Relaxed crystal structures

Sc16ZrGe15O56 (R-3m), relaxed in r2SCAN:
{"group": "R-3m", "cell": {"a": 13.632, "c": 16.741}, "sites": [["Sc", "3a", 0, 0, 0], ["Sc", "9e", 0.5, 0, 0], ["Sc", "18g", 0.2524, 0, 0.5], ["Sc", "18h", 0.0833, 0.9167, 0.1665], ["Zr", "3b", 0, 0, 0.5], ["Ge", "9d", 0.5, 0, 0.5], ["Ge", "18f", 0.2496, 0, 0], ["Ge", "18h", 0.0849, 0.9151, 0.6677], ["O", "6c", 0, 0, 0.1247], ["O", "18h", 0.0683, 0.9317, 0.3091], ["O", "18h", 0.0766, 0.9234, 0.5562], ["O", "18h", 0.0973, 0.9027, 0.7779], ["O", "18h", 0.0976, 0.9024, 0.0274], ["O", "18h", 0.1658, 0.8342, 0.2093], ["O", "36i", 0.0284, 0.2654, 0.6424], ["O", "36i", 0.0286, 0.264, 0.8892]]}

YSc15Ge16O56 (R-3m), relaxed in r2SCAN:
{"group": "R-3m", "cell": {"a": 13.614, "c": 16.676}, "sites": [["Y", "3a", 0, 0, 0], ["Sc", "9e", 0.5, 0, 0], ["Sc", "18g", 0.2505, 0, 0.5], ["Sc", "18h", 0.0835, 0.9165, 0.1697], ["Ge", "3b", 0, 0, 0.5], ["Ge", "9d", 0.5, 0, 0.5], ["Ge", "18f", 0.251, 0, 0], ["Ge", "18h", 0.0835, 0.9165, 0.6662], ["O", "6c", 0, 0, 0.1326], ["O", "18h", 0.0688, 0.9312, 0.3058], ["O", "18h", 0.0689, 0.9311, 0.5561], ["O", "18h", 0.0983, 0.9017, 0.7764], ["O", "18h", 0.0997, 0.9003, 0.0276], ["O", "18h", 0.1664, 0.8336, 0.458], ["O", "36i", 0.0278, 0.2636, 0.6392], ["O", "36i", 0.0287, 0.2644, 0.8892]]}

PbSc16Ge15O56 (R-3m), relaxed in r2SCAN:
{"group": "R-3m", "cell": {"a": 13.658, "c": 16.723}, "sites": [["Pb", "3a", 0, 0, 0], ["Sc", "3b", 0, 0, 0.5], ["Sc", "9d", 0.5, 0, 0.5], ["Sc", "18f", 0.2543, 0, 0], ["Sc", "18h", 0.0831, 0.9169, 0.6666], ["Ge", "9e", 0.5, 0, 0], ["Ge", "18g", 0.2494, 0, 0.5], ["Ge", "18h", 0.085, 0.915, 0.167], ["O", "6c", 0, 0, 0.3753], ["O", "18h", 0.0682, 0.9318, 0.8112], ["O", "18h", 0.0792, 0.9208, 0.0549], ["O", "18h", 0.097, 0.903, 0.2775], ["O", "18h", 0.0974, 0.9026, 0.5277], ["O", "18h", 0.165, 0.835, 0.7095], ["O", "36i", 0.029, 0.2638, 0.3891], ["O", "36i", 0.0287, 0.2661, 0.1426]]}

Sc16Ge15SiO56 (R-3m), relaxed in r2SCAN:
{"group": "R-3m", "cell": {"a": 13.562, "c": 16.597}, "sites": [["Sc", "3a", 0, 0, 0], ["Sc", "9e", 0.5, 0, 0], ["Sc", "18g", 0.2485, 0, 0.5], ["Sc", "18h", 0.0834, 0.9166, 0.1666], ["Ge", "9d", 0.5, 0, 0.5], ["Ge", "18f", 0.2502, 0, 0], ["Ge", "18h", 0.0827, 0.9173, 0.666], ["Si", "3b", 0, 0, 0.5], ["O", "6c", 0, 0, 0.125], ["O", "18h", 0.0652, 0.9348, 0.5556], ["O", "18h", 0.0692, 0.9308, 0.3051], ["O", "18h", 0.0978, 0.9022, 0.0272], ["O", "18h", 0.0978, 0.9022, 0.777], ["O", "18h", 0.1663, 0.8337, 0.4587], ["O", "36i", 0.0286, 0.2637, 0.6382], ["O", "36i", 0.0287, 0.2645, 0.8894]]}

Sc16HfGe15O56 (R-3m), relaxed in r2SCAN:
{"group": "R-3m", "cell": {"a": 13.628, "c": 16.738}, "sites": [["Sc", "3a", 0, 0, 0], ["Sc", "9e", 0.5, 0, 0], ["Sc", "18g", 0.2524, 0, 0.5], ["Sc", "18h", 0.0833, 0.9167, 0.1667], ["Hf", "3b", 0, 0, 0.5], ["Ge", "9d", 0.5, 0, 0.5], ["Ge", "18f", 0.2497, 0, 0], ["Ge", "18h", 0.0848, 0.9152, 0.6678], ["O", "6c", 0, 0, 0.1248], ["O", "18h", 0.0684, 0.9316, 0.3084], ["O", "18h", 0.0757, 0.9243, 0.5567], ["O", "18h", 0.0973, 0.9027, 0.7779], ["O", "18h", 0.0976, 0.9024, 0.0274], ["O", "18h", 0.166, 0.834, 0.2091], ["O", "36i", 0.0284, 0.2653, 0.6422], ["O", "36i", 0.0285, 0.264, 0.8892]]}

Sc16Ge15O50(CO6) (R-3m), relaxed in r2SCAN:
{"group": "R-3m", "cell": {"a": 13.528, "c": 16.569}, "sites": [["Sc", "3a", 0, 0, 0], ["Sc", "9e", 0.5, 0, 0], ["Sc", "18g", 0.2442, 0, 0.5], ["Sc", "18h", 0.0838, 0.9162, 0.1654], ["Ge", "9d", 0.5, 0, 0.5], ["Ge", "18f", 0.2506, 0, 0], ["Ge", "18h", 0.0818, 0.9182, 0.6662], ["C", "3b", 0, 0, 0.5], ["O", "6c", 0, 0, 0.1248], ["O", "18h", 0.0623, 0.9377, 0.5535], ["O", "18h", 0.0694, 0.9306, 0.3046], ["O", "18h", 0.0979, 0.9021, 0.0274], ["O", "18h", 0.0978, 0.9022, 0.777], ["O", "18h", 0.1661, 0.8339, 0.4588], ["O", "36i", 0.0286, 0.2625, 0.637], ["O", "36i", 0.0289, 0.2646, 0.8898]]}

LuSc15Ge16O56 (R-3m), relaxed in r2SCAN:
{"group": "R-3m", "cell": {"a": 13.605, "c": 16.666}, "sites": [["Lu", "3a", 0, 0, 0], ["Sc", "9e", 0.5, 0, 0], ["Sc", "18g", 0.2503, 0, 0.5], ["Sc", "18h", 0.0834, 0.9166, 0.1687], ["Ge", "3b", 0, 0, 0.5], ["Ge", "9d", 0.5, 0, 0.5], ["Ge", "18f", 0.2506, 0, 0], ["Ge", "18h", 0.0834, 0.9166, 0.6664], ["O", "6c", 0, 0, 0.1305], ["O", "18h", 0.0689, 0.9311, 0.3059], ["O", "18h", 0.0689, 0.9311, 0.556], ["O", "18h", 0.0981, 0.9019, 0.7766], ["O", "18h", 0.0989, 0.9011, 0.0275], ["O", "18h", 0.1665, 0.8335, 0.4581], ["O", "36i", 0.0281, 0.2639, 0.6392], ["O", "36i", 0.0287, 0.2643, 0.8892]]}
